Relaxed structures: I4/mcm Cr5B3(001) on Pnma Ir2Si(100)

2 cells of Cr5B3(001) on 2 of Ir2Si(100), with [1-10] along [001]; the film is strained by +4.0% and +0.0% in the plane and −0.9% along its normal. The learned potential PET-MAD placed the film on the substrate, for up to three pairs of terminations. DFT then relaxed up to 6 Å on each side of the interface, with the rest of the substrate held and the rest of the film rigid, and the same atoms of each slab alone.

The interface (36 B, 60 Cr, 40 Ir and 20 Si atoms), relaxed in r2SCAN+rVV10:
156
Lattice="0 7.6457 0 -7.9528 0 0 0 0 40.32" pbc="T T F"
Ir -6.957 0.569 6.763
Ir -2.981 0.569 6.763
Si -6.956 2.973 6.818
Si -2.98 2.973 6.818
Si -4.97 6.789 7.125
Si -0.993 6.789 7.125
Ir -4.967 4.246 7.45
Ir -0.991 4.246 7.45
Ir -4.967 1.667 8.229
Ir -0.991 1.667 8.229
Ir -6.956 5.964 8.344
Ir -2.98 5.964 8.344
Si -6.958 0.666 9.227
Si -2.982 0.666 9.227
Ir -6.958 3.304 9.251
Ir -2.981 3.304 9.251
Si -4.971 4.645 9.81
Si -0.994 4.645 9.81
Ir -4.97 7.104 10.013
Ir -0.994 7.104 10.013
Ir -4.968 2.278 10.825
Ir -0.992 2.278 10.825
Ir -6.958 5.41 11.034
Ir -2.982 5.41 11.034
Ir -6.959 0.564 11.736
Ir -2.982 0.564 11.736
Si -6.959 3.05 11.973
Si -2.982 3.05 11.973
Si -4.971 6.873 12.439
Si -0.994 6.873 12.439
Ir -4.971 4.387 12.676
Ir -0.994 4.387 12.676
Ir -4.971 1.534 13.398
Ir -0.994 1.534 13.398
Ir -6.966 6.104 13.684
Ir -2.976 6.103 13.684
Ir -6.959 3.256 14.331
Ir -2.983 3.256 14.331
Si -6.968 0.79 14.607
Si -2.973 0.79 14.607
Si -4.971 4.604 15.077
Si -0.995 4.614 15.08
Ir -4.971 7.054 15.324
Ir -0.995 7.045 15.378
Ir -4.971 2.371 15.988
Ir -0.995 2.369 15.995
Ir -6.943 5.305 16.336
Ir -3.001 5.305 16.337
Ir -6.989 0.646 16.946
Ir -2.954 0.646 16.945
Si -6.927 2.969 17.639
Si -3.017 2.968 17.642
Si -4.973 6.756 17.667
Si -0.996 6.931 17.816
Ir -0.996 4.314 18.088
Ir -4.973 4.252 18.182
Ir -4.971 1.392 18.458
Ir -0.996 1.662 18.528
Ir -6.958 6.149 18.882
Ir -2.989 6.149 18.883
Cr -4.975 7.025 20.348
Cr -7.516 0.676 20.366
Cr -2.435 0.678 20.366
Cr -0.999 3.096 20.442
Cr -0.998 5.698 20.39
Cr -4.976 2.066 20.544
Cr -6.356 4.351 20.458
Cr -3.595 4.351 20.459
B -4.976 5.34 21.743
Cr -6.961 6.344 21.698
Cr -2.99 6.345 21.698
B -0.999 7.377 21.701
B -5.9 0.633 21.781
B -4.051 0.633 21.781
B -1 1.49 21.77
B -1.928 4.44 21.822
B -0.071 4.44 21.822
Cr -6.98 2.534 21.857
Cr -2.972 2.535 21.857
B -4.976 3.585 21.893
Cr -7.594 0.607 23.204
Cr -2.358 0.607 23.204
Cr -0.999 3.121 23.239
Cr -6.342 4.47 23.238
Cr -3.61 4.47 23.239
Cr -0.999 5.794 23.204
Cr -4.976 6.944 23.197
Cr -4.976 1.907 23.277
B -6.967 2.529 24.247
B -2.985 2.529 24.247
B -6.962 6.366 24.234
B -2.99 6.365 24.234
Cr -0.999 1.937 25.238
Cr -4.976 3.134 25.238
Cr -4.976 5.76 25.238
Cr -1 6.957 25.238
Cr -6.34 0.624 25.253
Cr -3.611 0.626 25.251
Cr -7.587 4.449 25.251
Cr -2.364 4.447 25.253
B -1.934 0.623 26.67
B -0.065 0.626 26.671
B -4.977 1.526 26.67
Cr -6.965 2.536 26.669
Cr -2.988 2.537 26.669
B -0.998 3.545 26.67
B -5.91 4.446 26.67
B -4.041 4.449 26.671
B -1 5.349 26.67
Cr -6.964 6.36 26.669
Cr -2.988 6.359 26.669
B -4.975 7.368 26.67
Cr -6.339 0.625 28.088
Cr -3.609 0.625 28.088
Cr -1.001 1.937 28.102
Cr -4.975 3.134 28.101
Cr -7.586 4.447 28.088
Cr -2.363 4.448 28.088
Cr -4.977 5.76 28.102
Cr -0.999 6.956 28.101
B -6.964 2.536 29.106
B -2.989 2.536 29.105
B -6.965 6.359 29.105
B -2.988 6.359 29.106
Cr -7.591 0.626 30.127
Cr -2.362 0.625 30.127
Cr -4.976 1.941 30.115
Cr -1 3.132 30.116
Cr -6.339 4.448 30.127
Cr -3.614 4.449 30.127
Cr -0.999 5.763 30.115
Cr -4.977 6.955 30.116
Cr -6.965 2.537 31.443
Cr -2.988 2.536 31.443
Cr -6.965 6.359 31.443
Cr -2.989 6.36 31.443
B -5.879 0.625 31.602
B -4.074 0.625 31.602
B -1 1.508 31.603
B -4.977 3.562 31.603
B -1.902 4.447 31.602
B -0.097 4.447 31.602
B -4.977 5.331 31.603
B -1 7.385 31.603
Cr -7.498 0.624 32.974
Cr -2.455 0.626 32.974
Cr -4.976 2.014 32.997
Cr -0.999 3.058 32.995
Cr -6.431 4.449 32.974
Cr -3.522 4.447 32.974
Cr -1 5.837 32.997
Cr -4.975 6.881 32.995
B -6.965 2.537 33.582
B -2.988 2.536 33.582
B -6.964 6.359 33.582
B -2.989 6.359 33.582

The strained slab of I4/mcm Cr5B3(001) alone (36 B and 60 Cr atoms), relaxed in r2SCAN+rVV10:
96
Lattice="0 7.6457 0 -7.9528 0 0 0 0 26.88" pbc="T T F"
Cr -7.56 0.615 6.903
Cr -2.399 0.615 6.903
Cr -4.98 1.951 6.899
Cr -1.004 3.101 6.899
Cr -6.376 4.437 6.903
Cr -3.584 4.437 6.903
Cr -1.004 5.774 6.899
Cr -4.98 6.924 6.898
B -5.905 0.615 8.203
B -4.055 0.615 8.203
B -1.003 1.505 8.203
Cr -6.968 2.526 8.153
Cr -2.992 2.526 8.152
B -4.98 3.547 8.203
B -1.928 4.437 8.203
B -0.079 4.437 8.203
B -4.98 5.328 8.202
Cr -6.968 6.349 8.151
Cr -2.992 6.349 8.151
B -1.003 7.37 8.202
Cr -7.598 0.614 9.656
Cr -2.361 0.615 9.656
Cr -4.98 1.927 9.661
Cr -1.004 3.125 9.661
Cr -6.338 4.438 9.656
Cr -3.622 4.438 9.656
Cr -1.004 5.75 9.661
Cr -4.98 6.948 9.661
B -6.968 2.526 10.655
B -2.992 2.526 10.655
B -6.968 6.349 10.655
B -2.992 6.349 10.655
Cr -6.344 0.614 11.674
Cr -3.615 0.616 11.672
Cr -1.003 1.927 11.659
Cr -4.98 3.124 11.659
Cr -7.591 4.439 11.672
Cr -2.368 4.437 11.674
Cr -4.98 5.75 11.659
Cr -1.004 6.947 11.659
B -1.938 0.613 13.091
B -0.069 0.616 13.092
B -4.981 1.516 13.091
Cr -6.969 2.526 13.091
Cr -2.992 2.527 13.09
B -1.002 3.535 13.091
B -5.914 4.436 13.091
B -4.045 4.439 13.092
B -1.004 5.339 13.091
Cr -2.993 6.349 13.091
Cr -6.968 6.35 13.09
B -4.979 7.358 13.091
Cr -6.343 0.615 14.51
Cr -3.613 0.615 14.51
Cr -1.005 1.927 14.523
Cr -4.979 3.123 14.523
Cr -7.59 4.437 14.51
Cr -2.367 4.438 14.51
Cr -4.981 5.75 14.523
Cr -1.003 6.946 14.523
B -6.968 2.526 15.528
B -2.993 2.526 15.526
B -6.969 6.349 15.526
B -2.992 6.349 15.528
Cr -7.595 0.616 16.549
Cr -2.366 0.615 16.549
Cr -4.98 1.931 16.536
Cr -1.004 3.122 16.538
Cr -6.343 4.438 16.549
Cr -3.618 4.439 16.549
Cr -1.003 5.753 16.536
Cr -4.981 6.945 16.538
Cr -6.969 2.527 17.864
Cr -2.992 2.526 17.864
Cr -6.969 6.349 17.864
Cr -2.993 6.35 17.864
B -5.883 0.615 18.023
B -4.078 0.615 18.023
B -1.004 1.498 18.025
B -4.981 3.552 18.024
B -1.906 4.438 18.023
B -0.101 4.438 18.023
B -4.981 5.321 18.025
B -1.004 7.375 18.024
Cr -7.502 0.614 19.395
Cr -2.459 0.616 19.395
Cr -4.98 2.004 19.418
Cr -1.003 3.048 19.416
Cr -6.435 4.439 19.395
Cr -3.526 4.437 19.395
Cr -1.004 5.827 19.418
Cr -4.979 6.871 19.416
B -6.969 2.526 20.003
B -2.992 2.526 20.003
B -6.968 6.349 20.003
B -2.993 6.349 20.003

The interface (36 B, 60 Cr, 40 Ir and 20 Si atoms), relaxed in r2SCAN+rVV10:
156
Lattice="0 7.6457 0 -7.9528 0 0 0 0 40.32" pbc="T T F"
Ir -6.954 5.41 6.646
Ir -2.977 5.41 6.646
Si -4.969 6.745 6.946
Si -0.992 6.745 6.946
Ir -6.963 0.421 7.411
Ir -2.986 0.421 7.411
Si -6.954 2.892 7.399
Si -2.978 2.892 7.399
Ir -4.965 4.162 8.046
Ir -0.988 4.162 8.046
Ir -4.967 1.65 8.891
Ir -0.991 1.65 8.891
Ir -6.955 5.936 9.117
Ir -2.978 5.936 9.117
Si -6.957 0.639 9.869
Si -2.981 0.639 9.869
Ir -6.958 3.295 9.905
Ir -2.982 3.295 9.905
Si -4.97 4.69 10.377
Si -0.994 4.69 10.377
Ir -4.97 7.099 10.717
Ir -0.993 7.099 10.717
Ir -4.969 2.276 11.48
Ir -0.993 2.276 11.48
Ir -6.957 5.395 11.724
Ir -2.981 5.395 11.724
Ir -6.959 0.564 12.402
Ir -2.982 0.564 12.402
Si -6.959 3.05 12.64
Si -2.982 3.05 12.64
Si -4.971 6.873 13.105
Si -0.994 6.873 13.105
Ir -4.971 4.387 13.342
Ir -0.994 4.387 13.342
Ir -4.99 1.544 14.066
Ir -0.974 1.544 14.066
Ir -6.958 6.124 14.308
Ir -2.982 6.101 14.329
Ir -6.958 3.233 15.019
Si -2.982 0.779 15.148
Ir -2.982 3.247 15.053
Si -6.958 0.837 15.469
Si -4.978 4.563 15.776
Si -0.985 4.563 15.776
Ir -4.993 7.112 15.919
Ir -0.971 7.112 15.919
Ir -5.054 2.303 16.73
Ir -0.91 2.303 16.73
Ir -6.958 5.369 16.913
Ir -2.982 5.406 16.955
Ir -2.982 0.602 17.51
Ir -6.958 0.168 17.916
Si -6.958 2.998 18.23
Si -2.982 3.011 18.346
Si -4.732 6.722 18.258
Si -1.232 6.722 18.258
Ir -4.988 4.402 18.619
Ir -0.976 4.402 18.619
Ir -4.907 1.382 19.195
Ir -1.056 1.382 19.195
Cr -2.982 5.497 20.345
Cr -2.982 0.434 20.402
Cr -6.958 1.607 20.482
Cr -6.958 4.33 20.475
Cr -5.611 6.774 20.453
Cr -0.352 6.774 20.453
Cr -4.257 3.131 20.643
Cr -1.706 3.131 20.643
B -3.915 6.806 21.818
B -2.048 6.805 21.818
B -6.958 0.061 21.856
Cr -4.953 1.09 21.889
Cr -1.01 1.09 21.889
B -2.981 2.084 21.933
B -7.885 3.01 21.872
B -6.031 3.01 21.872
Cr -4.972 4.935 21.939
Cr -0.991 4.935 21.939
B -6.958 5.908 21.851
B -2.981 3.977 21.994
Cr -2.981 0.474 23.292
Cr -6.958 1.688 23.305
Cr -4.337 3.005 23.346
Cr -1.626 3.005 23.346
Cr -6.958 4.307 23.311
Cr -2.981 5.561 23.33
Cr -5.617 6.834 23.308
Cr -0.345 6.834 23.308
B -4.971 1.088 24.321
B -0.992 1.089 24.321
B -4.976 4.927 24.34
B -0.987 4.926 24.34
Cr -6.958 0.497 25.333
Cr -2.982 1.694 25.334
Cr -5.593 3.009 25.346
Cr -0.37 3.007 25.348
Cr -2.981 4.32 25.333
Cr -6.958 5.517 25.334
Cr -4.346 6.83 25.348
Cr -1.617 6.831 25.346
B -2.982 0.086 26.765
Cr -4.971 1.096 26.765
Cr -0.993 1.097 26.765
B -6.957 2.105 26.765
B -3.916 3.006 26.765
B -2.047 3.009 26.766
B -6.959 3.909 26.765
Cr -4.97 4.92 26.765
Cr -0.994 4.919 26.765
B -2.98 5.928 26.765
B -7.892 6.829 26.765
B -6.023 6.831 26.766
Cr -6.959 0.497 28.197
Cr -2.981 1.693 28.197
Cr -5.591 3.007 28.184
Cr -0.368 3.008 28.184
Cr -2.983 4.32 28.197
Cr -6.957 5.516 28.197
Cr -4.345 6.831 28.184
Cr -1.615 6.83 28.184
B -4.97 1.096 29.202
B -0.995 1.096 29.201
B -4.971 4.919 29.201
B -0.993 4.919 29.202
Cr -2.981 0.5 30.21
Cr -6.959 1.692 30.212
Cr -4.344 3.008 30.223
Cr -1.62 3.009 30.223
Cr -6.958 4.323 30.21
Cr -2.982 5.515 30.212
Cr -5.596 6.832 30.223
Cr -0.368 6.831 30.223
Cr -4.971 1.097 31.538
Cr -0.994 1.096 31.538
Cr -4.97 4.919 31.538
Cr -0.994 4.92 31.538
B -6.959 0.068 31.699
B -2.982 2.122 31.698
B -7.861 3.007 31.697
B -6.056 3.007 31.697
B -2.982 3.891 31.699
B -6.959 5.945 31.698
B -3.884 6.83 31.697
B -2.079 6.83 31.697
Cr -2.982 0.574 33.093
Cr -6.957 1.618 33.091
Cr -4.437 3.008 33.069
Cr -1.527 3.007 33.069
Cr -6.958 4.397 33.093
Cr -2.981 5.441 33.091
Cr -5.504 6.83 33.069
Cr -0.461 6.831 33.069
B -4.971 1.096 33.678
B -0.993 1.096 33.677
B -4.97 4.919 33.677
B -0.995 4.919 33.678

The interface (36 B, 60 Cr, 40 Ir and 20 Si atoms), relaxed in r2SCAN+rVV10:
156
Lattice="0 7.6457 0 -7.9528 0 0 0 0 40.32" pbc="T T F"
Ir -4.964 2.052 6.504
Ir -0.987 2.052 6.504
Si -6.955 3.178 7.281
Si -2.979 3.178 7.281
Ir -6.955 0.497 7.441
Ir -2.978 0.497 7.441
Si -4.968 6.734 7.599
Si -0.992 6.734 7.599
Ir -4.968 4.365 8.027
Ir -0.992 4.365 8.027
Ir -4.967 1.531 8.98
Ir -0.991 1.531 8.98
Ir -6.956 5.991 9.071
Ir -2.979 5.991 9.071
Ir -6.958 3.302 9.806
Ir -2.982 3.302 9.806
Si -6.957 0.639 9.979
Si -2.981 0.639 9.979
Si -4.971 4.63 10.425
Si -0.994 4.63 10.425
Ir -4.971 7.058 10.763
Ir -0.994 7.058 10.763
Ir -4.969 2.298 11.493
Ir -0.993 2.298 11.493
Ir -6.958 5.354 11.719
Ir -2.982 5.354 11.719
Ir -6.959 0.564 12.433
Ir -2.982 0.564 12.433
Si -6.959 3.05 12.67
Si -2.982 3.05 12.67
Si -4.971 6.873 13.135
Si -0.994 6.873 13.135
Ir -4.971 4.387 13.372
Ir -0.994 4.387 13.372
Ir -4.971 1.486 14.09
Ir -0.994 1.47 14.092
Ir -6.974 6.13 14.333
Ir -2.967 6.131 14.333
Ir -6.969 3.186 15.033
Ir -2.972 3.186 15.032
Si -6.981 0.84 15.502
Si -2.96 0.84 15.503
Si -4.971 4.428 15.802
Si -0.994 4.491 15.817
Ir -4.971 7.083 15.987
Ir -0.994 7.082 16.115
Ir -4.97 2.184 16.7
Ir -0.995 2.205 16.689
Ir -6.926 5.263 16.851
Ir -3.016 5.263 16.851
Ir -6.872 0.594 17.908
Ir -3.068 0.594 17.909
Si -4.971 6.791 18.314
Ir -0.994 4.15 18.543
Ir -4.972 4.076 18.57
Si -0.994 7.241 18.605
Si -7.001 2.731 18.728
Si -2.943 2.736 18.72
Ir -7.005 5.939 19.309
Ir -2.937 5.939 19.309
Cr -4.971 1.763 20.407
Cr -7.588 0.447 20.602
Cr -2.353 0.446 20.603
Cr -0.994 2.842 20.663
Cr -3.587 4.054 20.75
Cr -0.995 5.553 20.749
Cr -4.971 6.594 20.744
Cr -6.354 4.056 20.75
B -5.888 0.382 21.939
B -4.053 0.382 21.939
B -0.994 1.255 22.034
B -0.994 7.153 22.044
Cr -6.966 2.247 22.075
Cr -2.976 2.247 22.075
B -4.971 3.226 22.07
B -1.907 4.154 22.065
B -0.082 4.154 22.064
B -4.971 5.023 22.07
Cr -6.965 6.094 22.061
Cr -2.977 6.094 22.061
Cr -7.569 0.337 23.463
Cr -2.373 0.336 23.463
Cr -4.971 1.634 23.463
Cr -0.994 2.844 23.502
Cr -6.342 4.168 23.489
Cr -3.599 4.167 23.489
Cr -0.994 5.483 23.493
Cr -4.971 6.709 23.477
B -6.954 2.251 24.497
B -2.987 2.252 24.497
B -6.954 6.085 24.488
B -2.988 6.085 24.488
Cr -6.335 0.346 25.505
Cr -3.606 0.347 25.503
Cr -0.994 1.659 25.49
Cr -4.971 2.856 25.491
Cr -7.582 4.17 25.503
Cr -2.359 4.169 25.505
Cr -4.971 5.481 25.49
Cr -0.995 6.678 25.491
B -1.929 0.345 26.923
B -0.06 0.348 26.923
B -4.971 1.248 26.922
Cr -6.96 2.258 26.922
Cr -2.982 2.259 26.922
B -0.993 3.267 26.922
B -5.905 4.168 26.923
B -4.036 4.17 26.923
B -0.995 5.071 26.922
Cr -6.959 6.082 26.922
Cr -2.983 6.081 26.922
B -4.969 7.09 26.922
Cr -6.334 0.347 28.341
Cr -3.604 0.346 28.341
Cr -7.581 4.169 28.341
Cr -2.357 4.17 28.341
Cr -0.996 1.659 28.355
Cr -4.97 2.855 28.354
Cr -4.972 5.482 28.355
Cr -0.994 6.678 28.354
B -6.959 2.258 29.359
B -2.984 2.258 29.358
B -6.96 6.081 29.358
B -2.982 6.081 29.359
Cr -7.585 0.348 30.38
Cr -2.357 0.347 30.38
Cr -4.97 1.662 30.368
Cr -0.995 2.854 30.369
Cr -6.334 4.17 30.38
Cr -3.609 4.171 30.38
Cr -0.994 5.485 30.368
Cr -4.971 6.677 30.369
Cr -6.96 2.259 31.696
Cr -2.983 2.258 31.696
Cr -6.959 6.081 31.696
Cr -2.984 6.082 31.696
B -5.873 0.346 31.855
B -4.069 0.346 31.855
B -0.995 1.23 31.856
B -4.971 3.284 31.856
B -1.897 4.169 31.855
B -0.092 4.169 31.855
B -4.972 5.053 31.856
B -0.995 7.107 31.856
Cr -7.493 0.346 33.226
Cr -2.45 0.347 33.227
Cr -4.971 1.736 33.25
Cr -0.994 2.78 33.248
Cr -6.426 4.17 33.227
Cr -3.517 4.169 33.226
Cr -0.995 5.559 33.25
Cr -4.97 6.603 33.248
B -6.96 2.258 33.835
B -2.982 2.258 33.835
B -6.959 6.08 33.835
B -2.984 6.081 33.835
